Relaxed structures: I41/a BaWO4(001) on P63/mmc MoSe2(0001)

3 cells of BaWO4(001) on 10 of MoSe2(0001), with [100] along [1-100]; the film is strained by +2.2% and −1.7% in the plane and −0.4% along its normal. The learned potential PET-MAD placed the film on the substrate, for up to three pairs of terminations. DFT then relaxed up to 6 Å on each side of the interface, with the rest of the substrate held and the rest of the film rigid, and the same atoms of each slab alone.

The interface (18 Ba, 40 Mo, 72 O, 80 Se and 18 W atoms), relaxed in r2SCAN+rVV10:
228
Lattice="0 5.733 0 -16.5498 0 0 0 0 57.6" pbc="T T F"
Se -14.89 0.955 7.15
Se -11.58 0.955 7.15
Se -8.27 0.955 7.15
Se -4.96 0.955 7.15
Se -1.65 0.955 7.15
Se -16.545 3.822 7.15
Se -13.235 3.822 7.15
Se -9.925 3.822 7.15
Se -6.615 3.822 7.15
Se -3.305 3.822 7.15
Mo -16.547 1.91 8.805
Mo -13.237 1.91 8.805
Mo -9.927 1.91 8.805
Mo -6.617 1.91 8.805
Mo -3.307 1.91 8.805
Mo -14.892 4.777 8.805
Mo -11.582 4.777 8.805
Mo -8.272 4.777 8.805
Mo -4.962 4.777 8.805
Mo -1.652 4.777 8.805
Se -14.892 0.954 10.454
Se -11.582 0.954 10.454
Se -8.273 0.954 10.454
Se -4.963 0.954 10.454
Se -1.653 0.954 10.454
Se -16.547 3.821 10.454
Se -13.237 3.821 10.454
Se -9.928 3.821 10.454
Se -6.617 3.821 10.454
Se -3.308 3.821 10.454
Se -13.24 1.911 13.739
Se -9.93 1.911 13.739
Se -6.62 1.911 13.739
Se -3.31 1.911 13.739
Se 0 1.911 13.739
Se -14.895 4.777 13.739
Se -11.585 4.777 13.739
Se -8.275 4.777 13.739
Se -4.965 4.777 13.739
Se -1.655 4.777 13.739
Mo -14.895 0.956 15.398
Mo -11.585 0.956 15.398
Mo -8.275 0.956 15.398
Mo -4.965 0.956 15.398
Mo -1.655 0.956 15.398
Mo -13.24 3.822 15.398
Mo -9.93 3.822 15.398
Mo -6.62 3.822 15.398
Mo -3.31 3.822 15.398
Mo 0 3.822 15.398
Se -13.24 1.911 17.057
Se -9.93 1.911 17.057
Se -6.62 1.911 17.057
Se -3.31 1.911 17.057
Se 0 1.911 17.057
Se -14.895 4.777 17.057
Se -11.585 4.777 17.057
Se -8.275 4.777 17.057
Se -4.965 4.777 17.057
Se -1.655 4.777 17.057
Se -14.895 0.956 20.301
Se -11.585 0.956 20.301
Se -8.275 0.956 20.301
Se -4.965 0.956 20.301
Se -1.655 0.956 20.301
Se -13.24 3.822 20.301
Se -9.93 3.822 20.301
Se -6.62 3.822 20.301
Se -3.31 3.822 20.301
Se 0 3.822 20.301
Mo -13.24 1.911 21.961
Mo -9.93 1.911 21.961
Mo -6.62 1.911 21.961
Mo -3.31 1.911 21.961
Mo 0 1.911 21.961
Mo -14.895 4.777 21.961
Mo -11.585 4.777 21.961
Mo -8.275 4.777 21.961
Mo -4.965 4.777 21.961
Mo -1.655 4.777 21.961
Se -14.895 0.956 23.62
Se -11.585 0.956 23.62
Se -8.275 0.956 23.62
Se -4.965 0.956 23.62
Se -1.655 0.956 23.62
Se -13.24 3.822 23.62
Se -9.93 3.822 23.62
Se -6.62 3.822 23.62
Se -3.31 3.822 23.62
Se 0 3.822 23.62
Se -13.24 1.886 26.865
Se -9.933 1.878 26.865
Se -6.626 1.881 26.866
Se -3.31 1.886 26.858
Se -0.002 1.88 26.863
Se -11.585 4.75 26.864
Se -8.281 4.747 26.861
Se -1.658 4.749 26.859
Se -14.895 4.755 26.857
Se -4.965 4.753 26.859
Mo -14.894 0.928 28.518
Mo -11.587 0.925 28.52
Mo -8.281 0.919 28.523
Mo -4.961 0.931 28.514
Mo -1.662 0.924 28.517
Mo -13.242 3.8 28.517
Mo -9.933 3.788 28.52
Mo -6.622 3.799 28.513
Mo -3.312 3.795 28.518
Mo 0 3.796 28.511
Se -13.241 1.892 30.174
Se -9.933 1.875 30.176
Se -6.621 1.885 30.17
Se -3.309 1.887 30.171
Se -0.006 1.882 30.169
Se -11.586 4.747 30.181
Se -8.278 4.737 30.165
Se -1.651 4.742 30.172
Se -14.901 4.755 30.16
Se -4.967 4.76 30.168
O -13.705 0.109 32.964
O -2.762 0.192 32.967
O -8.287 0.268 33.013
O -15.272 3.406 32.98
O -4.26 3.439 32.975
O -9.82 3.543 32.962
Ba -11.735 1.792 33.855
Ba -6.223 1.796 33.878
Ba -0.721 1.78 33.869
W -14.496 4.636 33.984
W -9.011 4.722 33.996
W -3.485 4.67 33.978
O -13.204 3.814 34.928
O -7.685 3.873 34.871
O -2.155 3.863 34.885
O -15.795 5.469 34.912
O -4.776 5.466 34.944
O -10.291 5.505 34.986
O -13.252 1.039 36.03
O -2.215 1.047 36.033
O -7.73 1.052 36.037
O -15.775 2.523 36.032
O -10.251 2.541 36.028
O -4.735 2.533 36.033
Ba -11.763 4.647 37.021
Ba -6.249 4.647 37.012
Ba -0.718 4.649 37.007
W -14.513 1.78 37.051
W -9.002 1.783 37.052
W -3.481 1.781 37.054
O -15.27 0.482 38.033
O -9.754 0.482 38.033
O -4.237 0.482 38.033
O -13.766 3.083 38.03
O -8.249 3.083 38.03
O -2.732 3.083 38.03
O -12.516 0.485 39.077
O -6.999 0.485 39.077
O -1.482 0.485 39.077
O -16.524 3.084 39.084
O -11.008 3.084 39.084
O -5.491 3.084 39.084
W -11.762 1.782 40.058
W -6.245 1.782 40.058
W -0.729 1.782 40.058
Ba -14.518 4.648 40.132
Ba -9.002 4.648 40.132
Ba -3.485 4.648 40.132
O -16.02 1.083 41.101
O -10.503 1.083 41.101
O -4.986 1.083 41.101
O -13.024 2.474 41.101
O -7.508 2.474 41.101
O -1.991 2.474 41.101
O -16.016 3.951 42.268
O -10.5 3.951 42.268
O -4.983 3.951 42.268
O -13.023 5.342 42.271
O -7.506 5.342 42.271
O -1.99 5.342 42.271
Ba -14.519 1.782 43.239
Ba -9.003 1.782 43.239
Ba -3.486 1.782 43.239
W -11.759 4.648 43.312
W -6.243 4.648 43.312
W -0.726 4.648 43.312
O -16.524 0.216 44.288
O -11.007 0.216 44.288
O -5.491 0.216 44.288
O -12.512 3.349 44.29
O -6.995 3.349 44.29
O -1.479 3.349 44.29
O -13.766 0.217 45.341
O -8.25 0.217 45.341
O -2.733 0.217 45.341
O -15.274 3.352 45.334
O -9.757 3.352 45.334
O -4.241 3.352 45.334
W -14.52 4.648 46.313
W -9.003 4.648 46.313
W -3.486 4.648 46.313
Ba -11.76 1.782 46.381
Ba -6.244 1.782 46.381
Ba -0.727 1.782 46.381
O -13.251 3.911 47.326
O -7.735 3.911 47.326
O -2.218 3.911 47.326
O -15.787 5.386 47.328
O -10.271 5.386 47.328
O -4.754 5.386 47.328
O -13.216 0.97 48.504
O -7.7 0.97 48.504
O -2.183 0.97 48.504
O -15.814 2.601 48.489
O -10.297 2.601 48.489
O -4.78 2.601 48.489
W -14.518 1.789 49.441
W -9.002 1.789 49.441
W -3.485 1.789 49.441
Ba -11.756 4.65 49.492
Ba -6.239 4.65 49.492
Ba -0.723 4.65 49.492
O -15.313 0.565 50.438
O -9.796 0.565 50.438
O -4.28 0.565 50.438
O -13.735 3.023 50.433
O -8.219 3.023 50.433
O -2.702 3.023 50.433

The strained slab of I41/a BaWO4(001) alone (18 Ba, 72 O and 18 W atoms), relaxed in r2SCAN+rVV10:
108
Lattice="0 5.733 0 -16.5498 0 0 0 0 30.72" pbc="T T F"
O -13.733 0.129 6.625
O -8.221 0.134 6.625
O -2.703 0.132 6.625
O -15.313 3.426 6.623
O -9.801 3.431 6.623
O -4.283 3.43 6.624
Ba -11.755 1.768 7.561
Ba -6.238 1.768 7.561
Ba -0.722 1.768 7.561
W -14.517 4.639 7.63
W -9.002 4.642 7.63
W -3.485 4.641 7.63
O -13.22 3.813 8.57
O -7.702 3.815 8.566
O -2.186 3.814 8.567
O -15.806 5.459 8.586
O -10.288 5.462 8.59
O -4.771 5.461 8.589
O -13.252 1.026 9.711
O -7.734 1.027 9.711
O -2.218 1.027 9.711
O -15.781 2.507 9.71
O -10.264 2.508 9.71
O -4.747 2.508 9.71
W -14.518 1.764 10.729
W -9.002 1.764 10.729
W -3.485 1.764 10.729
Ba -11.761 4.631 10.678
Ba -6.245 4.631 10.678
Ba -0.728 4.631 10.678
O -15.272 0.465 11.708
O -9.755 0.465 11.708
O -4.239 0.465 11.708
O -13.767 3.065 11.706
O -8.251 3.065 11.706
O -2.734 3.065 11.706
O -12.517 0.468 12.752
O -7.001 0.468 12.752
O -1.484 0.468 12.752
O -16.526 3.066 12.759
O -11.009 3.066 12.759
O -5.493 3.066 12.759
W -11.764 1.764 13.733
W -6.247 1.764 13.733
W -0.73 1.764 13.733
Ba -14.52 4.63 13.807
Ba -9.003 4.63 13.807
Ba -3.486 4.63 13.807
O -16.021 1.065 14.776
O -10.505 1.065 14.776
O -4.988 1.065 14.776
O -13.026 2.457 14.777
O -7.509 2.457 14.777
O -1.992 2.457 14.777
O -16.018 3.934 15.944
O -10.501 3.934 15.944
O -4.985 3.934 15.944
O -13.024 5.324 15.946
O -7.508 5.324 15.946
O -1.991 5.324 15.946
Ba -14.521 1.764 16.914
Ba -9.004 1.764 16.914
Ba -3.488 1.764 16.914
W -11.761 4.631 16.987
W -6.244 4.631 16.987
W -0.728 4.631 16.987
O -16.525 0.199 17.963
O -11.009 0.199 17.963
O -5.492 0.199 17.963
O -12.513 3.332 17.965
O -6.997 3.332 17.965
O -1.48 3.332 17.965
O -13.768 0.2 19.016
O -8.251 0.2 19.016
O -2.735 0.2 19.016
O -15.275 3.334 19.01
O -9.759 3.334 19.01
O -4.242 3.334 19.01
W -14.521 4.631 19.989
W -9.004 4.631 19.989
W -3.488 4.631 19.989
Ba -11.762 1.764 20.056
Ba -6.245 1.764 20.056
Ba -0.729 1.764 20.056
O -13.253 3.893 21.002
O -7.736 3.893 21.002
O -2.22 3.893 21.002
O -15.789 5.368 21.003
O -10.272 5.368 21.003
O -4.756 5.368 21.003
O -13.218 0.952 22.179
O -7.701 0.952 22.179
O -2.185 0.952 22.179
O -15.815 2.583 22.164
O -10.299 2.583 22.164
O -4.782 2.583 22.164
W -14.52 1.771 23.116
W -9.003 1.771 23.116
W -3.487 1.771 23.116
Ba -11.757 4.633 23.167
Ba -6.241 4.633 23.167
Ba -0.724 4.633 23.167
O -15.314 0.547 24.113
O -9.798 0.547 24.113
O -4.281 0.547 24.113
O -13.737 3.006 24.108
O -8.22 3.006 24.108
O -2.704 3.006 24.108
